Relaxed point defects in ZnBeTe2 (P-4m2)

Each is one defect in a periodic cell, named by the atoms that it adds and removes. Nearby atoms may have rearranged, and its site needn't be the most stable one. Unless it was free, the lattice is the bulk crystal's, which may come from another functional.

One interstitial H atom (Be12HTe24Zn12, charge +1), loosely relaxed in r2SCAN:
49
Lattice="-4.1517 -8.3035 -5.9246 4.1517 -8.3035 5.9246 -8.3035 4.1517 5.9246" pbc="T T T"
Te -4.175 -6.49 -4.14
Be -2.124 -10.396 -3.001
Be -6.341 -6.272 -2.881
Te -2.185 -12.481 -1.655
Te -6.274 -8.357 -1.579
Te -2.085 -8.368 -1.57
Te -6.257 -4.177 -1.6
Te -2.104 -4.182 -1.601
Zn -4.185 -8.322 0.003
Zn -8.33 -4.182 0.005
Zn -4.179 -4.163 0.001
Zn -0.015 -4.176 -0.014
H 0.054 -13.296 0.991
Te -4.193 -10.395 1.598
Te -0.026 -10.372 1.627
Te -8.333 -6.251 1.599
Te -4.164 -6.241 1.575
Te -0.036 -6.236 1.597
Te -8.325 -2.108 1.603
Te -4.184 -2.093 1.594
Te -0.049 -2.093 1.584
Be -6.272 -10.419 2.939
Be 2.051 -6.277 2.929
Be -6.225 -6.228 2.921
Be -2.139 -10.413 2.967
Be -2.109 -6.259 2.963
Be -6.244 -2.101 2.966
Be -2.12 -2.111 2.958
Be -10.311 -2.136 3.055
Te -6.243 -12.475 4.311
Te -6.198 -8.317 4.27
Te -2.106 -8.339 4.315
Te 2.02 -8.334 4.297
Te -6.241 -4.18 4.314
Te -2.104 -4.183 4.313
Te -6.253 -0.025 4.315
Zn -8.348 -7.808 5.534
Zn -4.159 -8.33 5.943
Zn -0.037 -8.327 5.924
Zn -4.168 -4.184 5.919
Zn -0.067 -4.165 5.949
Zn -8.29 -4.14 5.93
Zn -4.207 -0.029 5.943
Te -4.168 -6.251 7.521
Te -0.03 -6.254 7.52
Te -4.185 -2.11 7.519
Be -6.216 -6.275 8.884
Be -2.099 -6.258 8.887
Zn -4.192 -4.255 11.748

One interstitial H atom (Be12HTe24Zn12, charge -1), loosely relaxed in r2SCAN:
49
Lattice="-4.1517 -8.3035 -5.9246 4.1517 -8.3035 5.9246 -8.3035 4.1517 5.9246" pbc="T T T"
Be -2.079 -10.424 -2.871
Be -6.242 -6.277 -2.92
Te -2.088 -12.505 -1.583
Te -6.213 -8.356 -1.563
Te -2.067 -8.371 -1.614
Te -6.229 -4.194 -1.575
Te -2.073 -4.07 -1.541
Zn 0.009 -12.475 0.045
Zn -4.069 -8.392 -0.015
Zn -0.071 -8.392 -0.002
Zn -8.294 -4.216 0.038
Zn -4.156 -4.204 0.033
Zn 0.009 -4.187 0.026
Zn -0.029 -0.039 0.039
Te -0.08 -14.567 1.606
Te -4.166 -10.436 1.632
Te -8.308 -6.289 1.633
Te -4.138 -6.294 1.599
Te -0.012 -6.28 1.596
Te -8.196 -2.152 1.625
Te -4.136 -2.116 1.63
Te 0.012 -2.119 1.631
Te -0.018 -10.401 1.659
Be -10.358 -1.157 2.283
Be -6.235 -10.425 2.983
Be -2.088 -10.398 3.001
Be 2.066 -10.353 3.019
Be -6.21 -6.276 2.964
Be -2.068 -6.275 2.977
Be 2.053 -6.246 2.982
Be -6.181 -2.137 3.02
Be -2.059 -2.115 2.985
Te -6.248 -8.346 4.302
Te -2.069 -4.194 4.342
Te -6.239 -12.484 4.377
Te -2.115 -8.325 4.36
Te 2.059 -8.286 4.35
Te -6.225 -4.221 4.368
Te -6.212 -0.043 4.358
Zn -0.028 -8.335 5.942
Zn -4.252 -8.342 6.03
Zn -4.142 -4.212 5.95
Zn 0.005 -4.208 5.956
Zn -4.131 -0.055 5.963
H -6.174 -8.434 7.327
Te -4.161 -2.134 7.549
Te -0.013 -6.275 7.567
Te -4.135 -6.234 7.591
Be -2.069 -6.254 8.938

One interstitial H atom (Be12HTe24Zn12, atomic moments summing to 0.6 μB), loosely relaxed in r2SCAN:
49
Lattice="-4.1517 -8.3035 -5.9246 4.1517 -8.3035 5.9246 -8.3035 4.1517 5.9246" pbc="T T T"
Te -4.187 -6.637 -4.026
Be -2.124 -10.394 -2.997
Be -6.309 -6.305 -2.876
Be -2.059 -6.308 -2.879
Te -2.146 -12.445 -1.659
Te -2.062 -8.377 -1.55
Te -6.247 -4.175 -1.611
Te -2.11 -4.177 -1.622
Te -6.296 -8.38 -1.547
Zn -4.18 -8.327 -0.002
Zn -8.322 -4.167 -0.008
Zn -4.17 -4.16 -0.014
Zn -0.041 -4.182 -0.014
Zn -0.041 -0.079 -0.042
H 0.022 -13.364 0.736
Te -4.18 -10.399 1.599
Te -0.02 -10.327 1.622
Te -8.335 -6.237 1.588
Te -4.154 -6.233 1.563
Te -0.031 -6.228 1.601
Te -8.345 -2.097 1.6
Te -4.183 -2.09 1.592
Te -0.051 -2.128 1.579
Be -6.26 -10.389 2.947
Be -6.221 -6.213 2.908
Be -2.106 -10.397 2.957
Be 2.055 -10.394 2.962
Be -2.101 -6.254 2.959
Be 2.045 -6.24 2.955
Be -6.256 -2.088 2.95
Be -2.112 -2.113 2.962
Te -6.201 -8.272 4.235
Te -6.259 -12.46 4.32
Te -2.109 -8.328 4.323
Te 2.039 -8.31 4.317
Te -6.244 -4.159 4.306
Te -2.099 -4.184 4.32
Te -6.27 -0.017 4.311
Zn -8.317 -7.97 5.673
Zn -4.189 -8.317 5.929
Zn -0.032 -8.32 5.923
Zn -4.171 -4.174 5.92
Zn -0.027 -4.165 5.927
Zn -8.288 -4.138 5.941
Zn -4.219 -0.03 5.944
Te -4.181 -6.242 7.528
Te -0.022 -6.248 7.526
Te -4.193 -2.103 7.53
Be -2.099 -6.24 8.884
